Relaxed point defects in HfZr3Sn4O12 (Pc)

Each is one defect in a periodic cell, named by the atoms that it adds and removes. Nearby atoms may have rearranged, and its site needn't be the most stable one. Unless it was free, the lattice is the bulk crystal's, which may come from another functional.

N in place of one O atom (Hf8NO95Sn32Zr24, charge +1), relaxed in r2SCAN+rVV10:
160
Lattice="-0.8522 0 10.5885 -0.4261 -10.4951 5.2942 19.951 0 -0.0146" pbc="T T T"
Zr 3.846 -1.117 0.786
Sn 8.704 -1.265 1.188
Zr 18.731 -1.102 1.193
Sn 13.552 -1.185 1.621
O 4.728 -2.624 2.149
O 5.082 -0.036 2.306
O 19.501 -2.583 2.546
O 9.804 -5.245 2.645
O 9.707 -2.613 2.618
O 0.058 -5.289 2.741
O 0.058 -0.041 2.74
O 9.774 -0.002 2.701
O 14.411 -2.581 2.975
O 14.793 -5.25 3.125
O 14.784 -0.001 3.125
O 1.906 -3.038 3.279
Zr 3.637 -4.129 3.434
Sn 5.947 -1.43 3.649
Sn 5.951 -6.68 3.653
O 16.753 -3.09 3.717
Zr 18.516 -4.144 3.841
Sn 8.473 -3.944 3.85
Hf 0.798 -6.77 4.098
Sn 10.81 -6.571 4.07
Hf 0.797 -1.524 4.097
Sn 10.804 -1.329 4.057
O 2.525 -5.702 4.219
O 2.524 -0.454 4.219
Sn 13.349 -4.058 4.265
Zr 15.653 -6.755 4.498
Zr 15.652 -1.506 4.496
O 17.409 -5.704 4.61
O 17.408 -0.456 4.609
O 4.518 -7.871 4.799
O 4.51 -2.621 4.795
O 4.879 -5.21 4.951
O 19.289 -7.911 5.193
O 19.288 -2.664 5.193
N 9.543 -10.491 5.291
O 9.469 -7.793 5.282
O 9.591 -5.199 5.287
O 9.46 -2.596 5.268
O -0.154 -10.452 5.387
O -0.154 -5.204 5.388
O 14.192 -7.911 5.628
O 14.193 -2.661 5.626
O 14.571 -10.492 5.773
O 14.571 -5.246 5.772
O 1.693 -7.453 5.927
O 1.691 -2.205 5.927
Zr 3.424 -6.362 6.079
Zr 3.422 -1.115 6.079
Sn 5.729 -9.06 6.303
Sn 5.729 -3.808 6.302
O 16.541 -7.405 6.365
O 16.541 -2.158 6.364
Sn 8.251 -6.504 6.51
Zr 18.304 -6.349 6.488
Sn 8.239 -1.264 6.507
Zr 18.304 -1.102 6.487
Sn 10.545 -9.191 6.673
Hf 0.584 -8.97 6.744
Sn 10.586 -3.872 6.714
Hf 0.585 -3.723 6.744
O 2.31 -10.039 6.866
Sn 13.128 -6.438 6.92
O 2.312 -4.79 6.866
Sn 13.124 -1.186 6.921
Zr 15.439 -8.988 7.144
Zr 15.438 -3.742 7.141
O 17.194 -10.039 7.257
O 17.195 -4.791 7.257
O 4.297 -7.872 7.442
O 4.296 -2.618 7.448
O 4.662 -5.283 7.599
O 4.657 -0.036 7.599
O 19.074 -7.83 7.84
O 19.075 -2.583 7.84
O 9.224 -7.884 7.917
O 9.39 -5.246 7.939
O 9.226 -2.606 7.932
O -0.367 -5.289 8.035
O -0.367 -0.042 8.034
O 13.983 -7.833 8.277
O 13.984 -2.583 8.271
O 14.362 -5.248 8.42
O 14.358 0 8.422
O 1.479 -8.286 8.574
O 1.479 -3.04 8.575
Zr 3.209 -9.376 8.731
Zr 3.211 -4.13 8.729
Sn 5.515 -6.684 8.95
Sn 5.515 -1.43 8.95
O 16.327 -8.338 9.013
O 16.328 -3.09 9.011
Zr 18.091 -9.391 9.135
Zr 18.091 -4.145 9.135
Sn 8.021 -9.223 9.173
Sn 8.041 -3.986 9.163
Sn 10.375 -6.619 9.343
Hf 0.372 -6.771 9.392
Hf 0.371 -1.524 9.391
Sn 10.326 -1.298 9.381
O 2.099 -5.702 9.514
O 2.099 -0.456 9.512
Sn 12.909 -9.308 9.559
Sn 12.916 -4.056 9.561
Zr 15.225 -6.753 9.792
Zr 15.228 -1.507 9.789
O 16.982 -5.704 9.904
O 16.982 -0.455 9.904
O 4.081 -7.875 10.096
O 4.092 -2.625 10.093
O 4.453 -10.458 10.248
O 4.452 -5.21 10.249
O 18.861 -7.911 10.487
O 18.862 -2.663 10.487
O 9.17 -10.492 10.591
O 9.035 -7.892 10.585
O 9.163 -5.292 10.59
O 9.04 -2.695 10.572
O -0.581 -10.452 10.681
O -0.581 -5.204 10.682
O 13.764 -7.91 10.921
O 13.768 -2.66 10.92
O 14.147 -10.492 11.067
O 14.146 -5.244 11.066
O 1.264 -7.452 11.222
O 1.266 -2.207 11.22
Zr 2.996 -6.362 11.376
Sn 5.308 -9.063 11.605
Sn 5.312 -3.812 11.6
O 16.114 -7.405 11.659
O 16.115 -2.157 11.657
Sn 7.831 -6.547 11.827
Zr 17.877 -6.35 11.782
Sn 10.165 -9.157 12.004
Hf 0.158 -8.97 12.038
Sn 10.169 -3.918 11.987
Hf 0.157 -3.723 12.039
O 1.886 -10.036 12.159
Sn 12.708 -6.437 12.216
O 1.884 -4.79 12.16
Zr 15.012 -8.989 12.437
Zr 15.014 -3.741 12.435
O 16.768 -10.039 12.551
O 16.77 -4.79 12.55
O 3.875 -7.868 12.742
O 4.234 -5.284 12.893
O 18.649 -7.83 13.135
O 8.933 -10.483 13.182
O 8.853 -7.875 13.242
O 13.557 -7.836 13.573
O 1.053 -8.286 13.869
Zr 2.782 -9.375 14.022
O 15.903 -8.337 14.306
Zr 17.666 -9.391 14.429
Sn 7.633 -9.223 14.495
Sn 12.485 -9.31 14.86
O 4.022 -10.457 15.542
